Relaxed structures: Fm-3m Al(111) on Fd-3m Bi2Ru2O7(111)

7 cells of Al(111) on 1 of Bi2Ru2O7(111), with [12-3] along [10-1]; the film is strained by −2.5% and −2.5% in the plane and +2.1% along its normal. The learned potential PET-MAD placed the film on the substrate, for up to three pairs of terminations. DFT then relaxed up to 6 Å on each side of the interface, with the rest of the substrate held and the rest of the film rigid, and the same atoms of each slab alone.

The interface (Al42Bi8O28Ru8), relaxed in r2SCAN+rVV10:
86
Lattice="7.2593 0 0 -3.6296 6.2867 0 0 0 38.4" pbc="T T F"
O 0.074 2.598 7.304
O -1.335 5.053 7.285
O 1.497 5.06 7.263
Bi 3.403 6.183 7.304
O 5.162 1.256 7.729
Ru -1.693 3.223 7.67
Ru 1.819 3.17 7.731
O 3.666 3.843 7.716
Ru 0.018 6.275 7.73
O 2.302 1.332 8.186
O 3.614 6.281 9.383
O -1.49 3.326 9.576
O 1.535 3.338 9.623
O 0.022 5.948 9.623
Bi 1.84 1.062 10.447
Ru 0.012 4.2 10.555
Bi 5.561 1.068 10.708
Bi 3.681 4.293 10.721
O 3.661 2.12 11.202
O -0.034 2.484 11.592
O -1.491 5.014 11.596
O 1.513 5.06 11.598
O 5.824 0.844 13.025
O 3.644 4.614 13.025
O 1.49 0.862 13.123
Ru 0.029 2.061 13.533
Ru -1.821 5.283 13.533
Ru 1.861 5.267 13.54
Bi 3.581 2.078 13.579
O -1.512 3.328 14.089
O 1.536 3.328 14.092
O 0.039 5.945 14.086
O -0.019 1.664 15.574
O 2.224 5.415 15.582
O -2.12 5.541 15.582
O 3.488 2.019 15.786
Bi -1.471 3.239 16.273
Bi 1.713 3.351 16.323
Bi -0.067 6.122 16.316
Ru 0.019 0.007 16.747
O 1.051 1.238 18.527
O 5.732 0.278 18.552
O 4.226 4.816 18.555
O 0.038 4.206 18.662
Al 0.043 0.021 19.496
Al 2.638 0.974 19.528
Al 5.173 1.787 19.546
Al 3.198 3.572 19.531
Al 0.59 2.713 19.59
Al -1.522 4.474 19.595
Al 1.055 5.425 19.596
Al -0.487 1.513 21.835
Al 2.645 5.096 21.833
Al -2.026 6.018 21.833
Al 4.21 0.623 21.89
Al 2.118 2.394 21.89
Al 4.694 3.32 21.902
Al 0.045 4.204 21.974
Al 5.752 0.321 24.226
Al 1.085 1.219 24.226
Al 3.678 2.117 24.226
Al -0.989 3.015 24.226
Al 1.604 3.913 24.226
Al 4.197 4.812 24.226
Al -0.47 5.71 24.226
Al 0.048 0.022 26.571
Al 2.641 0.92 26.571
Al 5.234 1.818 26.571
Al 0.567 2.716 26.571
Al 3.159 3.614 26.571
Al -1.507 4.512 26.571
Al 1.085 5.41 26.571
Al 4.2 0.615 28.914
Al -0.466 1.514 28.914
Al 2.126 2.412 28.914
Al 4.719 3.31 28.914
Al 0.052 4.208 28.914
Al 2.645 5.106 28.914
Al -2.022 6.004 28.914
Al 5.755 0.311 31.277
Al 1.088 1.21 31.277
Al 3.681 2.108 31.277
Al -0.986 3.006 31.277
Al 1.607 3.904 31.277
Al 4.199 4.802 31.277
Al -0.468 5.7 31.277

The strained slab of Fm-3m Al(111) alone (Al42), relaxed in r2SCAN+rVV10:
42
Lattice="7.2593 0 0 -3.6296 6.2867 0 0 0 25.6" pbc="T T F"
Al 0.036 0.028 6.925
Al 2.628 0.926 6.924
Al 5.221 1.824 6.923
Al 0.555 2.722 6.923
Al 3.146 3.619 6.924
Al -1.519 4.518 6.922
Al 1.073 5.416 6.922
Al 4.192 0.62 9.281
Al -0.475 1.52 9.282
Al 2.116 2.416 9.282
Al 4.711 3.316 9.282
Al 0.042 4.214 9.28
Al 2.634 5.11 9.282
Al -2.031 6.008 9.281
Al 5.744 0.324 11.628
Al 1.077 1.222 11.628
Al 3.67 2.12 11.628
Al -0.997 3.018 11.628
Al 1.596 3.916 11.628
Al 4.189 4.814 11.628
Al -0.478 5.712 11.628
Al 0.04 0.024 13.972
Al 2.633 0.922 13.972
Al 5.226 1.821 13.972
Al 0.559 2.719 13.972
Al 3.151 3.617 13.972
Al -1.515 4.515 13.972
Al 1.077 5.413 13.972
Al 4.193 0.618 16.315
Al -0.474 1.516 16.315
Al 2.119 2.414 16.315
Al 4.711 3.312 16.315
Al 0.044 4.21 16.315
Al 2.637 5.108 16.315
Al -2.03 6.006 16.315
Al 5.747 0.314 18.678
Al 1.08 1.212 18.678
Al 3.673 2.11 18.678
Al -0.994 3.008 18.678
Al 1.599 3.906 18.678
Al 4.191 4.804 18.678
Al -0.475 5.703 18.678

The interface (Al42Bi8O28Ru8), relaxed in r2SCAN+rVV10:
86
Lattice="7.2593 0 0 -3.6296 6.2867 0 0 0 38.4" pbc="T T F"
O 2.199 1.258 7.23
O 5.033 1.269 7.158
O 0.179 4.093 7.292
O 3.65 3.831 7.383
Bi 0.355 2.033 8.018
Ru 3.763 1.996 8.136
Bi -1.75 4.957 8.262
Bi 1.903 5.022 8.252
O -3.47 6.219 8.964
O 2.077 2.939 9.231
O 3.639 0.505 9.333
O 5.077 2.94 9.288
O -1.434 5.004 10.673
O 1.457 5.019 10.705
O -0.003 2.451 10.795
Bi 0.03 0.156 11.127
Ru 3.637 0 11.17
Ru 5.424 3.129 11.207
Ru 1.812 3.15 11.217
O 3.622 3.689 11.636
O 2.121 1.221 11.673
O 5.122 1.224 11.697
O 1.43 3.337 13.121
O -1.472 3.392 13.125
O 0.033 5.848 13.11
O 0.009 0.002 13.483
Bi 5.356 0.878 14.158
Bi 1.739 1.17 14.175
Ru 0.005 4.173 14.184
Bi 3.798 4.191 14.159
O 3.642 2.096 15.057
O 0.077 2.485 15.179
O -1.509 4.984 15.168
O 1.439 5.1 15.175
O 1.523 0.865 16.58
O 5.748 0.872 16.589
O 3.631 4.532 16.56
Ru -0.007 2.004 17.168
Bi 3.645 2.093 17.156
Ru -1.881 5.29 17.166
Ru 1.9 5.264 17.175
O -1.515 3.301 17.611
O 1.534 3.309 17.614
O -0.003 5.939 17.624
Al 1.567 3.844 19.347
Al 5.761 0.332 19.376
Al 1.034 1.135 19.38
Al -1.082 3.005 19.35
Al 4.085 4.83 19.362
Al -0.489 5.721 19.357
Al 3.633 2.096 19.958
Al -0.001 0.015 21.765
Al 0.539 2.714 21.776
Al -1.562 4.486 21.785
Al 1.022 5.429 21.771
Al 2.555 0.862 21.978
Al 5.247 1.807 21.979
Al 3.085 3.667 21.97
Al 4.145 0.619 24.235
Al -0.522 1.517 24.235
Al 2.071 2.415 24.235
Al 4.663 3.313 24.235
Al -0.003 4.211 24.235
Al 2.589 5.109 24.235
Al -2.077 6.007 24.235
Al 5.7 0.319 26.579
Al 1.034 1.217 26.579
Al 3.626 2.115 26.579
Al -1.04 3.014 26.579
Al 1.552 3.912 26.579
Al 4.145 4.81 26.579
Al -0.522 5.708 26.579
Al 0.001 0.015 28.922
Al 2.593 0.913 28.922
Al 5.186 1.811 28.922
Al 0.519 2.709 28.922
Al 3.112 3.607 28.922
Al -1.555 4.505 28.922
Al 1.038 5.403 28.922
Al 4.148 0.609 31.285
Al -0.519 1.507 31.285
Al 2.074 2.405 31.285
Al 4.666 3.303 31.285
Al -0.001 4.201 31.285
Al 2.592 5.099 31.285
Al -2.075 5.997 31.285
